Relaxed surfaces of La2Cu3In5 (Ibam)

Miller indices refer to the conventional cell with roughly a = 11.3 Å, b = 12.8 Å, c = 6.4 Å. A slab's termination, or an adsorbate's site, needn't be the most stable one. Unless it was free, the lattice is the bulk crystal's, which may come from another functional.

A (101) slab with In10La4 beyond the crystal's formula (Cu9In25La10), relaxed in r2SCAN:
44
Lattice="9.0485 0 0 -0.0441 9.0484 0 0 0 27.9182" pbc="T T F"
In 5.304 0.46 8.218
In 0.652 5.462 8.467
La 6.398 3.888 8.584
In 4.459 6.613 8.579
In 7.405 7.406 8.571
La 1.778 8.664 8.64
In 0.48 2.592 8.89
In 4.078 2.176 10.336
Cu 8.789 6.609 10.747
Cu 1.616 1.788 11.144
In 4.119 8.391 11.075
La 7.414 0.695 11.221
In 8.445 4.036 11.207
La 2.764 5.11 11.23
In 6.227 6.185 11.229
Cu 5.812 3.568 11.724
In 1.252 8.31 11.851
Cu 5.414 7.647 13.269
In 1.072 3.079 13.376
La 3.957 1.557 13.837
Cu 0.544 0.595 13.959
In 7.241 2.935 13.959
In 5.119 5.047 13.959
In 2.914 7.241 13.959
La 8.603 6.226 14.081
In 7.111 0.055 14.542
Cu 2.521 4.739 14.649
In 1.837 8.898 16.068
Cu 6.601 4.361 16.194
In 6.146 1.726 16.711
La 0.434 2.773 16.698
In 3.986 3.933 16.689
La 5.044 7.401 16.688
In 1.77 6.031 16.843
Cu 8.361 8.566 16.774
Cu 3.575 1.37 17.171
In 7.985 6.102 17.582
In 7.596 0.65 19.029
In 2.771 2.749 19.348
La 6.284 3.774 19.334
In 3.55 5.699 19.34
La 1.486 8.371 19.279
In 4.726 0.464 19.451
In 0.658 4.885 19.7

A (101) slab with Cu2In20La8 beyond the crystal's formula (Cu26In60La24), relaxed in r2SCAN:
110
Lattice="9.0485 0 0 0.0882 18.0968 0 0 0 30.691" pbc="T T F"
In 2.178 14.139 7.989
In 4.134 0.623 8.215
In 4.167 9.755 8.231
In 8.392 13.819 8.324
In 8.568 4.804 8.437
In 6.292 2.766 8.546
La 5.229 15.199 8.519
In 3.362 3.508 8.593
La 5.286 6.246 8.558
La 0.827 10.735 8.644
In 6.309 11.765 8.612
La 0.612 1.58 8.651
In 8.324 7.738 8.787
In 8.392 16.69 8.827
Cu 3.7 12.3 9.072
In 2.938 16.908 10.25
In 3.024 7.958 10.352
Cu 7.72 3.588 10.688
Cu 7.784 12.594 10.717
Cu 0.545 8.357 11.006
In 2.947 1.695 11.063
In 7.38 6.169 11.14
In 3.025 10.766 11.129
Cu 0.521 17.446 11.079
La 6.201 0.43 11.175
In 5.138 3.956 11.198
La 1.655 5.017 11.239
La 6.298 9.462 11.22
In 5.173 13.024 11.211
In 7.38 15.185 11.157
La 1.7 14.016 11.346
Cu 4.739 6.558 11.724
Cu 4.74 15.649 11.735
In 0.077 1.829 11.902
In 0.16 10.826 11.905
Cu 4.225 2.531 13.217
In 9.011 7.211 13.319
Cu 4.288 11.626 13.258
In 9.035 16.224 13.351
In 3.969 5.114 13.944
In 6.138 7.277 13.915
La 2.876 8.563 13.915
In 6.172 16.336 13.932
La 2.907 17.615 13.879
In 1.755 2.914 14.018
La 7.46 3.98 14.005
In 1.8 11.944 14.04
La 7.485 13.02 14.014
In 4.02 14.187 13.973
Cu 8.423 0.611 14.141
Cu 8.464 9.681 14.163
In 5.886 1.112 14.503
In 5.921 10.151 14.493
Cu 1.373 5.48 14.597
Cu 1.424 14.51 14.617
Cu 5.44 5.871 16.074
Cu 5.491 14.901 16.094
In 0.89 1.172 16.188
In 0.943 10.23 16.198
Cu 7.401 1.673 16.55
Cu 7.448 10.7 16.528
In 2.844 6.194 16.718
La 8.427 7.361 16.677
In 5.063 8.437 16.651
In 2.895 15.267 16.747
La 8.452 16.401 16.686
In 5.108 17.467 16.673
La 3.956 2.766 16.812
In 0.692 4.045 16.759
La 3.987 11.819 16.776
In 0.726 13.104 16.776
In 6.877 4.157 17.34
Cu 2.575 8.755 17.433
In 6.901 13.17 17.372
Cu 2.638 17.85 17.474
In 6.698 0.455 18.789
In 6.703 9.555 18.786
Cu 2.123 4.732 18.956
Cu 2.125 13.823 18.967
La 5.163 6.365 19.345
La 0.574 1.854 19.516
In 8.532 5.197 19.534
In 1.69 7.358 19.48
La 0.565 10.919 19.471
La 5.209 15.364 19.452
In 1.725 16.425 19.493
In 3.828 0.589 19.628
Cu 6.343 2.935 19.612
In 3.839 9.616 19.562
In 8.532 14.212 19.551
Cu 6.319 12.024 19.685
Cu 8.128 7.787 19.974
Cu 8.192 16.793 20.003
In 3.839 12.423 20.339
In 3.926 3.473 20.441
Cu 3.163 8.081 21.619
In 7.52 3.691 21.864
In 7.588 12.643 21.904
La 6.163 0.704 22.04
La 6.036 9.646 22.047
In 0.554 8.616 22.079
La 1.577 14.135 22.133
In 3.501 16.873 22.098
In 0.571 17.615 22.145
La 1.634 5.183 22.172
In 7.344 15.577 22.254
In 7.52 6.562 22.367
In 2.642 1.661 22.476
In 2.696 10.626 22.46
In 4.685 6.242 22.703

A (101) slab with Cu2In20La8 beyond the crystal's formula (Cu20In50La20), relaxed in r2SCAN:
90
Lattice="12.7653 0 0 0 12.8277 0 0 0 27.9182" pbc="T T F"
In 5.88 1.248 8.007
In 4.029 9.457 8.183
In 10.413 2.93 8.302
In 4.111 3.497 8.291
In 10.605 9.743 8.468
La 7.329 11.171 8.532
La 0.859 4.623 8.598
La 7.351 4.602 8.615
In 4.124 6.44 8.574
In 1.452 7.923 8.587
La 0.889 11.256 8.635
In 10.442 12.809 8.59
In 2.17 1.432 8.943
In 8.421 7.802 8.854
Cu 8.261 1.485 9.088
In 4.477 11.613 10.233
In 10.81 5.075 10.366
Cu 4.498 4.838 10.674
Cu 10.857 11.194 10.728
In 8.861 3.046 11.144
In 2.482 9.5 11.055
Cu 2.385 0.043 11.201
La 12.115 1.655 11.248
In 2.441 3.294 11.205
In 2.401 6.384 11.218
Cu 8.794 6.542 11.158
La 5.672 8.105 11.192
La 11.957 8.082 11.238
In 8.764 9.657 11.169
In 8.793 12.772 11.243
La 5.618 1.699 11.337
Cu 0.263 4.827 11.74
Cu 6.614 11.228 11.745
In 6.746 5.029 11.83
In 0.333 11.386 11.867
Cu 2.857 8.01 13.236
Cu 9.224 1.572 13.295
In 2.939 1.427 13.373
In 9.333 7.842 13.385
La 3.917 11.144 13.81
La 10.305 4.735 13.883
Cu 0.806 0.045 13.959
In 7.188 3.124 13.959
In 0.806 3.366 13.959
La 4.072 4.735 14.035
In 0.806 6.378 13.959
Cu 7.188 6.461 13.959
In 0.806 9.478 13.959
In 7.188 9.745 13.959
In 7.188 12.756 13.959
La 10.459 11.144 14.109
In 11.437 1.427 14.545
In 5.043 7.842 14.533
Cu 5.153 1.572 14.623
Cu 11.52 8.01 14.683
In 7.631 5.029 16.089
In 1.279 11.386 16.051
Cu 1.348 4.827 16.178
Cu 7.762 11.228 16.173
La 8.759 1.699 16.582
Cu 11.992 0.043 16.718
La 2.261 1.655 16.67
In 11.936 3.294 16.713
In 11.976 6.384 16.7
La 2.42 8.082 16.681
La 8.705 8.105 16.726
In 5.613 9.657 16.749
In 5.584 12.772 16.675
In 5.516 3.046 16.774
Cu 5.582 6.542 16.76
In 11.895 9.5 16.864
Cu 9.879 4.838 17.245
Cu 3.52 11.194 17.191
In 3.567 5.075 17.552
In 9.9 11.613 17.686
Cu 6.116 1.485 18.83
In 12.207 1.432 18.975
In 5.956 7.802 19.064
La 0.752 4.623 19.32
La 7.026 4.602 19.304
In 10.253 6.44 19.344
In 0.159 7.923 19.331
La 0.722 11.256 19.284
In 3.935 12.809 19.328
La 7.047 11.171 19.386
In 3.772 9.743 19.45
In 3.964 2.93 19.616
In 10.266 3.497 19.627
In 10.348 9.457 19.736
In 8.497 1.248 19.911

A (101) slab with CuIn5La2 beyond the crystal's formula (Cu10In20La8), relaxed in r2SCAN:
38
Lattice="9.0485 0 0 -0.0441 9.0484 0 0 0 25.3191" pbc="T T F"
In 3.339 5.038 8.036
In 5.198 0.408 8.283
Cu 7.775 0.858 8.441
In 0.489 5.365 8.407
La 6.381 3.909 8.582
In 7.376 7.33 8.67
La 1.845 8.454 8.706
In 0.605 2.536 8.917
Cu 4.776 6.921 9.157
In 4.074 2.312 10.333
Cu 8.857 6.569 10.797
Cu 1.68 1.785 11.204
In 8.435 3.991 11.186
In 4.125 8.487 11.203
In 6.233 6.228 11.315
La 7.407 0.686 11.425
La 2.725 5.172 11.378
Cu 5.845 3.587 11.873
In 1.263 8.333 11.93
In 0.966 3 13.389
Cu 5.432 7.746 13.446
La 3.914 1.598 13.894
La 8.553 6.161 13.941
In 5.044 5.105 14.004
Cu 0.593 0.499 14.115
In 7.153 2.846 14.116
In 2.842 7.342 14.133
Cu 2.421 4.764 14.523
In 7.204 9.021 14.986
Cu 6.501 4.412 16.163
In 1.625 8.797 16.403
La 0.384 2.878 16.613
In 3.902 4.002 16.649
La 4.897 7.424 16.737
Cu 3.546 1.426 16.878
In 1.74 5.968 16.912
In 6.124 1.876 17.036
In 7.939 6.295 17.283

A (101) slab with CuIn15La6 beyond the crystal's formula (Cu28In60La24), relaxed in r2SCAN:
112
Lattice="9.0485 0 0 0.0882 18.0968 0 0 0 30.691" pbc="T T F"
In 1.953 14.173 7.887
In 2.089 5.03 8.013
In 8.16 13.853 8.142
In 4.014 9.819 8.163
In 3.903 0.542 8.319
In 8.273 4.86 8.375
La 5.139 6.057 8.436
In 6.2 2.625 8.529
La 5.024 15.219 8.539
Cu 1.925 16.73 8.531
In 8.267 16.765 8.517
La 0.689 1.698 8.587
La 0.765 10.922 8.589
In 6.217 11.705 8.579
Cu 3.629 3.158 9.032
Cu 3.559 12.388 9.043
In 3.096 7.852 10.266
In 0.263 8.222 10.494
Cu 7.775 12.622 10.614
Cu 7.701 3.431 10.668
In 3.181 16.978 10.779
Cu 0.557 17.292 10.778
In 7.317 6.059 11.006
In 7.49 15.207 11.018
In 2.937 1.717 11.145
In 2.975 10.746 11.092
La 6.206 0.372 11.159
In 5.111 3.903 11.178
La 6.179 9.474 11.227
In 5.165 12.963 11.166
La 1.674 4.901 11.349
La 1.715 14.017 11.291
Cu 4.786 6.544 11.75
Cu 4.962 15.516 11.84
In 0.068 1.636 11.875
In 0.098 10.891 11.907
Cu 4.273 11.587 13.242
In 9.107 16.326 13.246
Cu 4.193 2.605 13.279
In 8.979 7.126 13.315
In 3.973 5.161 13.948
La 2.87 8.566 13.879
In 1.678 2.813 14.007
La 7.407 3.976 13.969
In 6.156 7.291 13.958
In 1.794 11.973 14.038
La 7.459 13.055 13.956
In 4.051 14.149 14.003
In 6.275 16.346 13.977
Cu 8.451 9.611 14.111
La 2.971 17.58 14.05
Cu 8.424 0.645 14.211
In 5.876 1.117 14.433
In 5.938 10.178 14.536
Cu 1.376 5.401 14.562
Cu 1.425 14.558 14.584
Cu 5.438 5.823 16.107
Cu 5.487 14.98 16.129
In 0.925 10.204 16.155
In 0.899 1.167 16.258
Cu 7.4 1.64 16.48
La 3.892 2.801 16.641
Cu 7.461 10.77 16.58
In 0.588 4.035 16.714
In 2.813 6.232 16.688
La 8.453 7.326 16.735
In 5.07 8.408 16.653
In 0.708 13.091 16.733
In 2.89 15.221 16.743
La 8.505 16.405 16.722
In 5.185 17.568 16.684
La 3.993 11.815 16.812
In 6.805 4.055 17.445
Cu 2.591 8.794 17.449
In 6.932 13.255 17.376
Cu 2.67 17.776 17.412
In 6.707 0.648 18.816
In 6.765 9.49 18.784
Cu 1.901 4.865 18.851
Cu 2.077 13.837 18.941
La 5.189 15.48 19.342
La 5.148 6.364 19.4
In 3.839 0.567 19.546
La 0.569 1.912 19.532
In 1.698 7.418 19.525
La 0.685 10.907 19.464
In 1.753 16.478 19.513
In 3.888 9.635 19.599
In 8.422 5.174 19.673
In 8.595 14.322 19.685
Cu 6.307 3.09 19.913
In 3.683 3.403 19.912
Cu 8.211 16.95 20.023
Cu 8.137 7.759 20.077
In 6.601 12.159 20.197
In 3.767 12.529 20.425
Cu 3.305 7.993 21.648
Cu 3.234 17.223 21.659
La 6.086 0.586 22.104
In 0.647 8.676 22.112
La 6.099 9.459 22.102
In 7.645 3.616 22.174
Cu 4.939 3.651 22.16
La 1.84 5.162 22.152
In 0.664 17.756 22.162
La 1.724 14.324 22.255
In 7.639 15.522 22.316
In 2.872 1.743 22.372
In 7.752 6.528 22.549
In 2.849 10.563 22.528
In 4.775 15.351 22.678
In 4.911 6.208 22.804

A (101) slab with Cu2In10La4 beyond the crystal's formula (Cu11In25La10), relaxed in r2SCAN:
46
Lattice="9.0485 0 0 -0.0441 9.0484 0 0 0 27.9182" pbc="T T F"
In 3.28 5.082 8.004
In 5.296 0.433 8.277
In 0.433 5.306 8.299
La 6.333 4.016 8.54
In 7.389 7.44 8.592
La 1.888 8.413 8.613
In 0.496 2.409 8.906
Cu 4.78 6.945 9.082
In 4.018 2.34 10.233
Cu 8.832 6.547 10.666
In 4.055 8.501 11.119
La 7.367 0.716 11.237
Cu 1.658 1.746 11.207
In 8.429 4.006 11.158
In 6.235 6.212 11.226
La 2.77 5.21 11.336
Cu 5.804 3.583 11.751
In 1.169 8.3 11.849
Cu 5.371 7.67 13.256
In 1.059 3.119 13.367
La 3.949 1.63 13.85
Cu 0.511 0.628 13.959
In 7.246 2.931 13.959
In 5.102 5.064 13.959
In 2.848 7.307 13.959
La 8.53 6.233 14.068
In 7.071 0.068 14.551
Cu 2.497 4.782 14.662
In 1.847 8.981 16.069
Cu 6.586 4.369 16.167
La 4.944 7.395 16.582
La 0.412 2.82 16.681
In 3.959 3.926 16.693
Cu 8.403 8.524 16.711
In 6.177 1.742 16.76
In 1.66 6.095 16.799
Cu 3.637 1.327 17.253
In 7.821 6.161 17.686
Cu 3.22 5.377 18.836
In 7.778 0.634 19.012
In 2.737 2.766 19.326
La 1.738 8.262 19.305
La 6.155 3.838 19.378
In 4.881 0.683 19.619
In 0.685 4.892 19.641
In 5.076 6.885 19.914

A (101) slab with In8La4 beyond the crystal's formula (Cu30In58La24), relaxed in r2SCAN:
112
Lattice="9.0485 0 0 0.0882 18.0968 0 0 0 30.691" pbc="T T F"
In 1.918 5.139 7.886
In 2.227 14.136 7.979
In 8.125 4.826 8.173
In 3.943 9.623 8.337
In 8.421 13.899 8.311
In 6.036 2.748 8.503
La 5.007 6.194 8.521
Cu 1.936 7.705 8.528
La 5.291 15.032 8.549
In 8.306 7.734 8.602
La 0.743 10.8 8.6
In 6.264 11.661 8.581
La 0.545 1.827 8.687
In 8.314 16.811 8.837
Cu 3.534 3.446 9.103
Cu 3.687 12.232 9.074
In 3.01 16.92 10.219
Cu 7.721 3.494 10.586
Cu 7.742 12.619 10.636
In 3.161 7.911 10.792
Cu 0.572 8.361 10.851
In 2.913 1.648 10.976
In 7.459 6.112 11.019
La 6.147 0.448 11.127
Cu 0.586 17.417 11.059
In 5.15 3.923 11.207
La 6.27 9.398 11.192
In 2.964 10.765 11.169
In 5.147 12.98 11.223
In 7.391 15.2 11.159
La 1.689 4.936 11.298
La 1.674 14.035 11.331
Cu 4.765 15.64 11.722
In 0.041 1.772 11.938
Cu 4.94 6.471 11.865
In 0.075 10.814 11.871
Cu 4.149 2.497 13.17
In 9.077 7.23 13.241
Cu 4.268 11.638 13.292
In 9.033 16.239 13.354
La 2.895 17.636 13.847
La 7.421 4.032 13.948
In 4.01 14.219 13.943
In 6.181 16.364 13.941
In 1.72 2.879 14.046
In 3.994 5.065 13.986
In 6.24 7.303 13.989
La 2.924 8.534 14.046
In 1.748 11.915 13.993
La 7.452 13.027 14.006
Cu 8.404 0.608 14.196
Cu 8.463 9.661 14.158
In 5.864 1.159 14.455
In 5.936 10.164 14.487
Cu 1.384 5.467 14.588
Cu 1.418 14.492 14.596
Cu 5.446 5.889 16.095
Cu 5.479 14.915 16.103
In 0.912 1.125 16.236
In 0.928 10.217 16.204
Cu 7.419 1.676 16.495
Cu 7.449 10.72 16.534
La 3.939 11.847 16.645
In 5.143 17.503 16.645
In 2.854 6.162 16.748
La 8.46 7.354 16.685
In 5.115 8.467 16.698
In 0.623 13.079 16.702
In 2.87 15.316 16.705
La 8.491 16.349 16.743
La 3.969 2.745 16.844
In 0.683 4.017 16.75
In 6.879 4.142 17.337
Cu 2.595 8.743 17.399
In 6.835 13.151 17.45
Cu 2.715 17.884 17.521
In 6.734 0.512 18.753
In 6.788 9.567 18.82
Cu 1.924 13.91 18.826
Cu 2.098 4.741 18.969
La 5.189 6.346 19.36
La 5.175 15.445 19.393
In 8.521 5.181 19.532
In 1.717 7.401 19.468
In 3.899 9.616 19.522
La 0.593 10.983 19.499
In 1.714 16.458 19.484
La 0.628 1.837 19.564
Cu 6.277 2.964 19.632
In 3.862 0.636 19.715
In 8.453 14.269 19.672
Cu 6.292 12.02 19.84
In 3.702 12.47 19.899
Cu 8.17 7.762 20.055
Cu 8.191 16.887 20.105
In 3.854 3.461 20.472
Cu 3.177 8.149 21.617
Cu 3.329 16.935 21.588
In 7.598 3.57 21.854
La 6.23 0.457 22.004
La 1.572 5.349 22.142
In 0.599 8.72 22.11
La 6.12 9.581 22.091
In 7.606 12.647 22.089
Cu 4.928 12.676 22.163
La 1.857 14.187 22.17
In 0.828 17.633 22.188
In 7.491 6.482 22.38
In 2.92 10.758 22.354
In 7.787 15.556 22.518
In 4.637 6.246 22.712
In 4.945 15.242 22.805

A (101) slab with In8La4 beyond the crystal's formula (Cu24In48La20), relaxed in r2SCAN:
92
Lattice="12.7653 0 0 0 12.8277 0 0 0 27.9182" pbc="T T F"
In 12.208 7.757 7.806
In 5.772 1.293 8.026
In 10.407 9.967 8.174
In 3.949 3.487 8.256
In 10.277 3.23 8.354
In 3.985 6.515 8.504
In 10.478 0.199 8.567
La 7.185 4.673 8.557
La 0.787 4.834 8.56
Cu 10.306 6.071 8.589
La 7.404 11.325 8.57
In 8.321 7.893 8.665
La 0.787 11.024 8.655
In 2.152 1.253 8.888
Cu 8.2 1.551 9.092
Cu 1.728 7.838 9.105
In 4.491 11.568 10.294
Cu 4.546 4.814 10.599
Cu 10.877 11.231 10.564
In 11.001 4.932 10.795
Cu 8.901 6.537 10.919
In 2.501 9.536 11.039
In 2.495 3.203 11.09
In 8.833 9.627 11.092
La 12.122 1.655 11.234
In 8.842 3.079 11.174
In 2.461 6.387 11.216
La 5.653 8.128 11.173
La 12.005 8.1 11.208
Cu 2.384 12.817 11.238
In 8.834 12.804 11.252
La 5.668 1.686 11.351
Cu 6.683 11.155 11.728
In 6.795 5.122 11.792
Cu 0.498 4.762 11.874
In 0.287 11.391 11.886
Cu 2.887 8.034 13.232
Cu 9.15 1.565 13.334
In 9.354 7.773 13.29
In 2.997 1.401 13.36
La 3.944 11.124 13.845
La 4.03 4.722 13.871
Cu 0.806 0.095 13.959
In 0.806 3.221 13.959
In 7.188 3.216 13.959
La 10.347 4.722 14.048
In 0.806 6.41 13.959
Cu 7.188 6.5 13.959
In 0.806 9.474 13.959
In 7.188 9.651 13.959
In 7.188 12.684 13.959
La 10.433 11.124 14.073
In 11.38 1.401 14.558
Cu 5.227 1.565 14.584
In 5.023 7.773 14.629
Cu 11.49 8.034 14.686
Cu 1.114 4.762 16.044
In 1.324 11.391 16.032
In 7.582 5.122 16.126
Cu 7.694 11.155 16.19
La 8.709 1.686 16.567
La 2.255 1.655 16.684
In 5.534 3.079 16.744
In 11.915 6.387 16.702
La 2.371 8.1 16.71
La 8.724 8.128 16.745
In 5.543 12.804 16.666
Cu 11.993 12.817 16.68
In 11.882 3.203 16.829
In 5.544 9.627 16.826
In 11.876 9.536 16.879
Cu 5.476 6.537 16.999
In 3.375 4.932 17.124
Cu 9.83 4.814 17.319
Cu 3.5 11.231 17.354
In 9.885 11.568 17.624
Cu 6.176 1.551 18.827
Cu 12.648 7.838 18.813
In 12.225 1.253 19.03
Cu 4.071 6.071 19.33
In 6.056 7.893 19.253
La 0.825 11.024 19.263
La 6.973 11.325 19.348
In 3.899 0.199 19.351
La 7.192 4.673 19.361
La 0.824 4.834 19.358
In 10.392 6.515 19.414
In 4.1 3.23 19.564
In 10.428 3.487 19.662
In 3.969 9.967 19.745
In 8.605 1.293 19.892
In 2.168 7.757 20.112

A (101) slab with In4La4 beyond the crystal's formula (Cu30In54La24), relaxed in r2SCAN:
108
Lattice="9.0485 0 0 -0.0882 18.0968 0 0 0 30.8647" pbc="T T F"
In 4.011 11.085 8.1
In 4.231 8.231 8.426
In 8.538 12.867 8.387
Cu 8.78 15.482 8.405
In 4.287 17.56 8.519
In 6.163 15.205 8.595
La 7.278 9.771 8.69
Cu 1.452 10.81 8.74
La 2.809 14.109 8.672
La 7.523 0.397 8.817
La 2.908 5.243 8.772
In 1.246 8.14 8.772
In 1.466 17.336 8.865
Cu 5.861 12.613 9.15
In 0.923 3.006 10.313
Cu 5.431 7.6 10.696
Cu 5.488 16.738 10.827
In 1.104 12.158 10.908
In 7.174 2.904 10.992
Cu 0.653 9.545 10.99
Cu 0.782 0.493 11.091
La 3.953 1.625 11.247
In 5.098 5.049 11.182
La 8.557 6.13 11.18
In 2.799 7.402 11.234
In 2.891 16.386 11.24
In 7.304 11.92 11.268
In 5.115 14.126 11.298
La 8.579 15.252 11.294
La 4.008 10.687 11.454
Cu 2.441 4.684 11.723
In 7.221 9.024 11.925
In 7.35 0.078 12.032
Cu 2.576 13.882 12.034
Cu 6.494 4.208 13.262
In 1.715 8.993 13.406
Cu 6.424 13.197 13.392
In 1.785 18.023 13.417
La 0.443 2.827 13.897
In 3.905 3.973 13.944
In 6.138 1.728 14.019
In 1.749 6.11 13.959
La 5.02 7.393 14.044
In 6.124 10.691 14.132
In 1.663 15.2 14.135
La 4.959 16.409 14.059
La 0.433 11.891 14.173
In 3.89 12.952 14.166
Cu 8.289 8.482 14.29
Cu 8.399 17.403 14.288
In 7.95 5.888 14.466
Cu 3.594 1.39 14.616
In 7.835 14.889 14.624
Cu 3.52 10.355 14.733
Cu 3.167 5.457 16.132
In 7.901 0.923 16.241
Cu 3.093 14.422 16.248
In 7.786 9.924 16.398
Cu 7.446 7.33 16.575
Cu 7.249 16.506 16.576
In 5.024 0.613 16.729
In 2.797 2.86 16.698
La 6.254 3.921 16.692
In 0.563 5.122 16.733
La 1.667 8.419 16.821
In 0.549 14.085 16.846
La 1.639 17.5 16.806
In 4.938 9.702 16.906
In 2.782 11.839 16.92
La 6.244 12.985 16.968
In 4.813 15.887 17.448
Cu 0.263 2.615 17.473
In 4.972 6.819 17.459
Cu 0.193 11.605 17.603
Cu 4.111 1.93 18.831
In 8.386 15.735 18.833
In 8.515 6.788 18.939
Cu 4.246 11.129 19.141
La 2.679 5.125 19.41
La 7.156 0.56 19.571
In 1.572 1.686 19.567
In 8.431 3.893 19.597
In 3.888 8.411 19.631
La 2.734 14.188 19.618
In 3.708 17.523 19.624
La 7.179 9.682 19.684
In 1.589 10.764 19.683
Cu 5.905 15.319 19.774
Cu 6.034 6.267 19.875
In 8.561 12.908 19.872
In 5.583 3.655 19.957
Cu 1.111 17.172 20.038
Cu 1.256 8.213 20.169
In 5.764 12.807 20.552
Cu 0.826 3.199 21.715
La 8.213 15.415 22.048
In 5.133 16.573 21.999
Cu 5.235 5.002 22.124
In 5.441 7.673 22.093
La 3.779 10.569 22.092
La 3.878 1.704 22.193
La 8.457 6.041 22.174
In 0.524 0.607 22.269
In 2.312 16.35 22.346
In 2.456 7.582 22.439
Cu 6.955 0.331 22.46
In 7.197 2.945 22.477
In 2.676 4.728 22.765

A (101) slab with In4La4 beyond the crystal's formula (Cu24In44La20), relaxed in r2SCAN:
88
Lattice="12.7653 0 0 0 12.8277 0 0 0 28.0919" pbc="T T F"
In 12.441 8.13 8.001
In 3.996 9.501 8.332
In 10.512 10.324 8.345
Cu 6.08 7.98 8.421
In 4.327 3.329 8.583
La 0.92 4.961 8.723
In 4.085 6.303 8.656
In 8.603 8.11 8.702
La 1.102 11.12 8.724
La 7.138 11.078 8.739
La 7.367 4.976 8.759
In 1.991 1.557 8.926
Cu 10.6 6.535 8.873
Cu 1.986 7.913 9.155
In 10.842 4.642 10.497
In 4.385 11.487 10.55
Cu 10.882 11.279 10.736
Cu 4.554 4.773 10.909
In 8.753 2.83 10.984
Cu 8.935 6.568 11.011
Cu 2.348 0.164 11.203
In 8.839 9.64 11.221
In 8.79 12.758 11.242
La 5.586 1.656 11.338
In 2.45 3.226 11.278
La 11.937 7.911 11.346
La 5.739 8.044 11.342
In 2.489 9.402 11.281
La 12.091 1.588 11.353
In 2.46 6.346 11.368
Cu 0.3 4.723 11.843
Cu 6.665 11.231 11.806
In 6.913 4.979 11.893
In 0.365 11.364 11.916
Cu 9.206 1.532 13.345
In 9.276 7.783 13.389
In 2.969 1.369 13.461
Cu 2.88 7.925 13.451
La 10.251 4.678 13.921
Cu 0.806 0.014 14.046
In 7.188 3.058 14.046
In 0.806 3.259 14.046
In 0.806 6.289 14.046
Cu 7.188 6.389 14.046
In 0.806 9.439 14.046
In 7.188 9.768 14.046
La 3.92 11.101 14.027
In 7.188 12.735 14.046
La 10.456 11.101 14.065
La 4.126 4.678 14.171
In 11.408 1.369 14.631
Cu 11.496 7.925 14.641
Cu 5.171 1.532 14.747
In 5.101 7.783 14.703
Cu 1.312 4.723 16.249
In 7.464 4.979 16.199
In 1.247 11.364 16.176
Cu 7.712 11.231 16.286
La 2.285 1.588 16.739
In 11.917 6.346 16.724
La 2.44 7.911 16.746
La 8.638 8.044 16.75
La 8.791 1.656 16.754
In 11.927 3.226 16.814
In 11.888 9.402 16.811
In 5.587 12.758 16.85
Cu 12.028 0.164 16.889
In 5.538 9.64 16.871
In 5.624 2.83 17.108
Cu 5.442 6.568 17.081
Cu 9.823 4.773 17.183
Cu 3.495 11.279 17.356
In 9.991 11.487 17.542
In 3.534 4.642 17.595
Cu 12.391 7.913 18.937
In 12.386 1.557 19.166
Cu 3.776 6.535 19.219
La 7.01 4.976 19.333
La 0.691 4.961 19.369
In 10.292 6.303 19.436
In 5.774 8.11 19.389
La 0.509 11.12 19.368
La 7.239 11.078 19.353
In 10.05 3.329 19.509
Cu 8.296 7.98 19.671
In 3.864 10.324 19.747
In 10.381 9.501 19.759
In 1.935 8.13 20.09

A (101) slab with CuIn11La6 beyond the crystal's formula (Cu22In46La20), relaxed in r2SCAN:
88
Lattice="12.7653 0 0 0 12.8277 0 0 0 28.0919" pbc="T T F"
In 12.271 7.586 8.076
In 3.985 9.451 8.331
Cu 6.132 7.929 8.445
In 10.519 9.873 8.386
In 4.286 3.256 8.572
In 4.047 6.323 8.616
La 1.089 4.769 8.688
La 7.243 10.912 8.697
La 0.979 10.998 8.663
In 10.743 12.775 8.706
La 7.166 4.896 8.766
In 2.139 1.327 9.012
In 8.67 7.798 9.065
Cu 1.913 7.867 9.164
In 10.83 5.09 10.268
In 4.396 11.562 10.449
Cu 4.444 4.767 10.831
Cu 10.846 11.167 10.836
In 8.8 3.079 10.978
In 8.773 0.053 11.088
La 12.023 1.738 11.246
In 2.458 9.485 11.221
In 2.396 3.212 11.316
La 5.716 8.086 11.307
In 8.785 9.694 11.33
Cu 2.412 0.169 11.381
La 5.608 1.706 11.386
In 2.418 6.382 11.36
Cu 8.821 6.463 11.363
La 11.942 8.094 11.42
Cu 0.238 4.808 11.802
Cu 6.67 11.358 11.773
In 6.714 4.981 11.946
In 0.344 11.484 11.906
Cu 9.197 1.623 13.197
Cu 2.829 8.023 13.382
In 9.306 7.878 13.52
In 3.006 1.465 13.57
La 10.282 4.758 13.85
In 7.188 0.007 14.046
Cu 0.806 0.099 14.046
In 7.188 3.102 14.046
In 0.806 3.335 14.046
In 0.806 6.356 14.046
Cu 7.188 6.449 14.046
In 0.806 9.568 14.046
In 7.188 9.862 14.046
La 3.939 11.177 13.979
La 10.438 11.177 14.112
La 4.095 4.758 14.242
In 11.371 1.465 14.522
In 5.071 7.878 14.572
Cu 11.548 8.023 14.71
Cu 5.18 1.623 14.895
In 7.662 4.981 16.146
In 1.268 11.484 16.186
Cu 1.374 4.808 16.29
Cu 7.707 11.358 16.319
Cu 11.965 0.169 16.711
La 8.768 1.706 16.706
In 11.958 6.382 16.732
Cu 5.556 6.463 16.729
La 2.435 8.094 16.672
La 2.354 1.738 16.846
In 11.98 3.212 16.775
La 8.661 8.086 16.785
In 5.592 9.694 16.762
In 11.919 9.485 16.871
In 5.604 0.053 17.004
In 5.577 3.079 17.114
Cu 9.933 4.767 17.261
Cu 3.531 11.167 17.256
In 9.981 11.562 17.643
In 3.547 5.09 17.823
Cu 12.463 7.867 18.927
In 5.707 7.798 19.027
In 12.237 1.327 19.08
La 7.21 4.896 19.326
La 0.522 4.769 19.404
La 7.133 10.912 19.395
La 0.632 10.998 19.429
In 3.634 12.775 19.386
In 10.091 3.256 19.52
In 10.33 6.323 19.476
Cu 8.245 7.929 19.647
In 3.857 9.873 19.706
In 10.391 9.451 19.761
In 2.106 7.586 20.015
